Relaxed surfaces of MnNi3Mg3O8 (C2/m)

Miller indices refer to the conventional cell with roughly a = 8.3 Å, b = 8.3 Å, c = 5.9 Å, beta = 135.0°. A slab's termination, or an adsorbate's site, needn't be the most stable one. Unless it was free, the lattice is the bulk crystal's, which may come from another functional.

A (10-1) slab (9 Mg, 3 Mn, 9 Ni and 24 O atoms, net moment 3 μB), relaxed in r2SCAN:
45
Lattice="5.8977 0 0 0.0182 8.3201 0 0 0 23.1332" pbc="T T F"
O 4.518 0.145 7.263
O 1.397 8.208 7.294
Ni 4.469 1.981 7.441
Mg 1.407 6.336 7.383
Mn 0.005 0.009 8.521
Mg 2.934 0.026 8.535
O 3.039 2.246 8.64
O 2.879 6.057 8.604
O 5.887 1.931 8.681
O 0.015 6.391 8.669
Ni 2.982 4.144 8.79
O 1.35 0.033 9.948
O 4.53 8.306 9.934
Ni 1.46 2.072 10.029
Mg 4.432 6.272 10.022
Ni 1.47 6.277 10.122
Mg 4.43 2.006 10.185
O 1.602 4.139 10.221
O 4.319 4.168 10.248
O 5.9 2.091 11.561
O 2.947 2.264 11.564
Mn 2.952 4.169 11.567
Mg 5.901 4.175 11.568
O 2.959 6.056 11.57
O 5.905 6.238 11.571
Ni 5.913 8.308 11.567
Mg 1.465 2.006 12.945
O 4.302 4.147 12.911
O 1.585 4.169 12.889
Ni 4.449 6.277 13.015
Ni 4.428 2.078 13.1
Mg 1.491 6.275 13.112
O 4.544 0.035 13.19
O 1.397 8.307 13.203
O 5.895 1.946 14.44
Ni 2.915 4.136 14.35
O 2.853 2.227 14.491
O 3.042 6.048 14.532
O 5.906 6.401 14.464
Mn 5.894 0.007 14.62
Mg 2.967 0.06 14.599
Ni 1.389 1.999 15.694
Mg 4.509 6.341 15.749
O 4.536 8.212 15.847
O 1.373 0.162 15.86

A (10-1) slab with OH added as an adsorbate (1 H, 9 Mg, 3 Mn, 9 Ni and 25 O atoms, net moment 4 μB), relaxed in r2SCAN with the first 26 atoms held:
47
Lattice="5.8977 0 0 0.0182 8.3201 0 0 0 23.1332" pbc="T T F"
O 4.518 0.145 6.013
O 1.397 8.208 6.044
Mg 1.407 6.336 6.133
Ni 4.469 1.981 6.191
Mn 0.005 0.009 7.271
Mg 2.934 0.026 7.285
O 5.887 1.931 7.431
O 3.039 2.246 7.39
O 2.879 6.057 7.354
O 0.015 6.391 7.419
Ni 2.982 4.144 7.54
O 1.35 0.033 8.698
O 4.53 8.306 8.684
Ni 1.46 2.072 8.779
Mg 4.432 6.272 8.772
Mg 4.43 2.006 8.935
Ni 1.47 6.277 8.872
O 1.602 4.139 8.971
O 4.319 4.168 8.998
O 5.9 2.091 10.311
O 2.947 2.264 10.314
Mn 2.952 4.169 10.317
Mg 5.901 4.175 10.318
O 2.959 6.056 10.32
O 5.905 6.238 10.321
Ni 5.913 8.308 10.317
Mg 1.448 2.001 11.715
O 4.29 4.144 11.656
O 1.628 4.174 11.696
Ni 4.437 6.289 11.741
Mg 1.468 6.295 11.821
O 4.52 0.045 11.933
Ni 4.405 2.074 11.875
O 1.382 8.319 11.943
O 3.005 6.086 13.143
O 5.861 1.931 13.237
O 2.819 2.322 13.229
Ni 2.912 4.201 13.156
O 5.888 6.393 13.159
Mg 2.957 8.235 13.35
Mn 5.87 8.278 13.379
Ni 1.412 1.95 14.449
Mg 4.508 6.125 14.498
O 1.356 0.125 14.595
O 4.505 8.067 14.579
H 4.426 3.414 14.722
O 3.945 4.252 14.722

A (10-1) slab with OH added as an adsorbate (1 H, 9 Mg, 3 Mn, 9 Ni and 25 O atoms, net moment 10 μB), relaxed in r2SCAN with the first 26 atoms held:
47
Lattice="5.8977 0 0 0.0182 8.3201 0 0 0 23.1332" pbc="T T F"
O 4.518 0.145 6.013
O 1.397 8.208 6.044
Mg 1.407 6.336 6.133
Ni 4.469 1.981 6.191
Mn 0.005 0.009 7.271
Mg 2.934 0.026 7.285
O 5.887 1.931 7.431
O 3.039 2.246 7.39
O 2.879 6.057 7.354
O 0.015 6.391 7.419
Ni 2.982 4.144 7.54
O 1.35 0.033 8.698
O 4.53 8.306 8.684
Ni 1.46 2.072 8.779
Mg 4.432 6.272 8.772
Mg 4.43 2.006 8.935
Ni 1.47 6.277 8.872
O 1.602 4.139 8.971
O 4.319 4.168 8.998
O 5.9 2.091 10.311
O 2.947 2.264 10.314
Mn 2.952 4.169 10.317
Mg 5.901 4.175 10.318
O 2.959 6.056 10.32
O 5.905 6.238 10.321
Ni 5.913 8.308 10.317
O 4.464 0.051 11.654
O 1.616 4.145 11.663
O 4.303 4.14 11.65
Ni 4.324 6.303 11.698
Mg 1.513 2.068 11.807
Ni 4.38 2.083 11.791
O 1.268 0.01 11.947
Mg 1.439 6.267 11.893
Mn 5.689 0.005 13.005
O 3.029 6.164 13.029
O 5.571 6.476 13.068
O 5.837 1.906 13.245
Ni 3.121 4.234 13.321
O 2.993 2.201 13.472
Ni 4.406 1.222 14.391
Mg 1.678 1.064 14.553
Mg 4.092 6.713 14.648
O 5.832 0.087 14.881
O 3.806 4.803 15.076
O 3.219 0.128 15.184
H 4.184 4.168 15.685

A (10-1) slab (9 Mg, 3 Mn, 9 Ni and 24 O atoms, net moment 3 μB), relaxed in HSE06+D4 with the first 26 atoms held:
45
Lattice="5.8977 0 0 0.0182 8.3201 0 0 0 23.1332" pbc="T T F"
O 4.518 0.145 6.013
O 1.397 8.208 6.044
Mg 1.407 6.336 6.133
Ni 4.469 1.981 6.191
Mn 0.005 0.009 7.271
Mg 2.934 0.026 7.285
O 5.887 1.931 7.431
O 3.039 2.246 7.39
O 2.879 6.057 7.354
O 0.015 6.391 7.419
Ni 2.982 4.144 7.54
O 1.35 0.033 8.698
O 4.53 8.306 8.684
Ni 1.46 2.072 8.779
Mg 4.432 6.272 8.772
Mg 4.43 2.006 8.935
Ni 1.47 6.277 8.872
O 1.602 4.139 8.971
O 4.319 4.168 8.998
O 5.9 2.091 10.311
O 2.947 2.264 10.314
Mn 2.952 4.169 10.317
Mg 5.901 4.175 10.318
O 2.959 6.056 10.32
O 5.905 6.238 10.321
Ni 5.913 8.308 10.317
O 4.3 4.148 11.641
O 1.588 4.173 11.621
Mg 1.464 2.009 11.696
Ni 4.429 2.072 11.846
Ni 4.449 6.28 11.753
O 4.543 0.029 11.94
Mg 1.49 6.276 11.857
O 1.395 8.305 11.949
Ni 2.918 4.147 13.072
O 0.007 1.927 13.19
O 5.909 6.404 13.208
Mn 5.895 0.002 13.344
Mg 2.961 0.053 13.338
O 2.836 2.239 13.257
O 3.046 6.052 13.285
Ni 1.384 1.963 14.456
Mg 4.513 6.367 14.478
O 1.37 0.129 14.591
O 4.542 8.225 14.574

A (10-1) slab with OH added as an adsorbate (1 H, 9 Mg, 3 Mn, 9 Ni and 25 O atoms, net moment 4 μB), relaxed in HSE06+D4 with the first 26 atoms held:
47
Lattice="5.8977 0 0 0.0182 8.3201 0 0 0 23.1332" pbc="T T F"
O 4.518 0.145 6.013
O 1.397 8.208 6.044
Mg 1.407 6.336 6.133
Ni 4.469 1.981 6.191
Mn 0.005 0.009 7.271
Mg 2.934 0.026 7.285
O 5.887 1.931 7.431
O 3.039 2.246 7.39
O 2.879 6.057 7.354
O 0.015 6.391 7.419
Ni 2.982 4.144 7.54
O 1.35 0.033 8.698
O 4.53 8.306 8.684
Ni 1.46 2.072 8.779
Mg 4.432 6.272 8.772
Mg 4.43 2.006 8.935
Ni 1.47 6.277 8.872
O 1.602 4.139 8.971
O 4.319 4.168 8.998
O 5.9 2.091 10.311
O 2.947 2.264 10.314
Mn 2.952 4.169 10.317
Mg 5.901 4.175 10.318
O 2.959 6.056 10.32
O 5.905 6.238 10.321
Ni 5.913 8.308 10.317
O 4.284 4.144 11.639
Mg 1.445 1.995 11.716
O 1.641 4.182 11.692
Ni 4.438 6.29 11.727
Mg 1.464 6.299 11.81
O 4.514 0.036 11.937
Ni 4.407 2.065 11.864
O 1.379 8.317 11.94
Ni 2.909 4.209 13.131
O 2.993 6.066 13.138
O 5.894 6.394 13.147
O 5.862 1.914 13.24
O 2.794 2.359 13.226
Mg 2.95 8.207 13.344
Mn 5.867 8.271 13.358
Ni 1.402 1.927 14.461
Mg 4.518 6.126 14.467
O 1.356 0.098 14.573
H 4.451 3.425 14.638
O 4.508 8.056 14.556
O 3.952 4.25 14.664
